Relaxed surfaces of MnCo3 (P4/mmm)

Miller indices refer to the conventional cell with roughly a = 4.0 Å, c = 2.8 Å. A slab's termination, or an adsorbate's site, needn't be the most stable one. Unless it was free, the lattice is the bulk crystal's, which may come from another functional.

A (100) slab (9 Co and 3 Mn atoms, net moment 27.4 μB), relaxed in r2SCAN with the first 4 atoms held:
12
Lattice="2.8493 0 0 0 4.0209 0 0 0 24.3324" pbc="T T F"
Mn 0 0 11.161
Co 1.425 2.01 11.161
Co 1.425 0 13.171
Co 0 2.01 13.171
Mn 0 0 7.013
Co 1.425 2.01 7.324
Co 1.425 0 9.115
Co 0 2.01 9.173
Mn 0 0 15.234
Co 1.425 2.01 15.151
Co 0 2.01 17.046
Co 1.425 0 17.249

A (111) slab (18 Co and 6 Mn atoms, net moment 55 μB), relaxed in r2SCAN:
24
Lattice="4.9281 0 0 1.6474 4.6446 0 0 0 24.3431" pbc="T T F"
Mn 4.906 3.465 7.045
Co 4.102 1.128 7.184
Co 2.434 3.489 7.184
Co 1.648 1.164 7.302
Mn 3.278 2.316 9.133
Co 6.566 4.638 9.128
Co 5.73 2.346 9.166
Co 4.126 4.616 9.166
Mn 1.632 1.152 11.161
Co 4.097 1.156 11.166
Co 2.459 3.475 11.166
Co 4.923 3.478 11.173
Co 3.272 2.311 13.17
Co 5.736 2.313 13.177
Co 4.097 4.633 13.177
Mn 6.563 4.636 13.182
Co 1.629 1.15 15.215
Co 4.069 1.172 15.177
Co 2.465 3.443 15.177
Mn 4.916 3.473 15.21
Co 6.547 4.624 17.041
Co 2.445 0.016 17.159
Co 0.832 2.299 17.159
Mn 3.289 2.323 17.298

A (001) slab (12 Co and 4 Mn atoms, net moment 37.2 μB), relaxed in r2SCAN with the first 8 atoms held:
16
Lattice="4.0209 0 0 0 4.0209 0 0 0 24.2526" pbc="T T F"
Mn 0 0 9.989
Co 2.01 2.01 9.989
Co 2.01 0 11.414
Co 0 2.01 11.414
Mn 0 0 12.839
Co 2.01 2.01 12.839
Co 2.01 0 14.263
Co 0 2.01 14.263
Mn 0 0 6.957
Co 2.01 2.01 7.316
Co 2.01 0 8.506
Co 0 2.01 8.506
Mn 0 0 15.695
Co 2.01 2.01 15.803
Co 2.01 0 17.031
Co 0 2.01 17.031

A (110) slab (12 Co and 4 Mn atoms, net moment 36.9 μB), relaxed in r2SCAN with the first 8 atoms held:
16
Lattice="2.8493 0 0 0 5.6865 0 0 0 24.2313" pbc="T T F"
Co 0 0 9.983
Mn 0 2.843 9.983
Co 1.425 1.422 11.405
Co 1.425 4.265 11.405
Mn 0 0 12.826
Co 0 2.843 12.826
Co 1.425 1.422 14.248
Co 1.425 4.265 14.248
Mn 0 0 7.019
Co 0 2.843 7.357
Co 1.425 1.38 8.535
Co 1.425 4.307 8.535
Co 0 0 15.691
Mn 0 2.843 15.743
Co 1.425 1.306 17.013
Co 1.425 4.38 17.013

A (112) slab (54 Co and 18 Mn atoms, net moment 165.8 μB), relaxed in r2SCAN:
72
Lattice="5.6865 0 0 0 12.7208 0 0 0 25.7433" pbc="T T F"
Mn 0 12.538 7.097
Co 2.843 0.079 7.399
Co 1.39 1.871 7.814
Co 4.297 1.871 7.814
Co 1.369 8.185 7.9
Co 4.317 8.185 7.9
Mn 2.843 3.834 8.308
Mn 2.843 10.171 8.252
Co 0 10.055 8.546
Co 0 3.757 8.556
Co 1.387 5.751 9.049
Co 4.299 5.751 9.049
Co 1.397 12.04 9.061
Co 4.29 12.04 9.061
Co 2.843 7.612 9.626
Mn 0 1.259 9.684
Co 2.843 1.304 9.698
Mn 0 7.641 9.745
Co 1.447 3.185 10.321
Co 4.239 3.185 10.321
Co 1.458 9.545 10.333
Co 4.229 9.545 10.333
Co 0 5.106 10.948
Mn 2.843 5.114 10.919
Co 0 11.457 10.98
Mn 2.843 11.463 10.958
Co 1.42 0.645 11.605
Co 4.266 0.645 11.605
Co 1.427 7.005 11.621
Co 4.259 7.005 11.621
Mn 0 2.566 12.223
Co 2.843 2.56 12.235
Mn 0 8.918 12.231
Co 2.843 8.907 12.237
Co 1.422 4.462 12.872
Co 4.265 4.462 12.872
Co 1.422 10.822 12.872
Co 4.265 10.822 12.872
Co 0 0.017 13.506
Mn 2.843 0.006 13.512
Co 0 6.365 13.508
Mn 2.843 6.358 13.521
Co 1.416 1.919 14.123
Co 4.271 1.919 14.123
Co 1.423 8.279 14.139
Co 4.264 8.279 14.139
Mn 0 3.81 14.825
Co 2.843 3.818 14.795
Mn 0 10.182 14.785
Co 2.843 10.188 14.763
Co 1.396 5.739 15.423
Co 4.291 5.739 15.423
Co 1.386 12.099 15.411
Co 4.301 12.099 15.411
Mn 2.843 1.283 15.998
Co 0 7.62 16.045
Co 0 1.312 16.118
Mn 2.843 7.665 16.059
Co 1.456 3.173 16.695
Co 4.231 3.173 16.695
Co 1.447 9.605 16.683
Co 4.24 9.605 16.683
Co 2.843 5.167 17.187
Co 2.843 11.59 17.197
Mn 0 5.09 17.436
Mn 0 11.474 17.491
Co 1.474 0.739 17.844
Co 4.212 0.739 17.844
Co 1.453 7.053 17.929
Co 4.233 7.053 17.929
Co 0 8.845 18.344
Mn 2.843 9.107 18.647
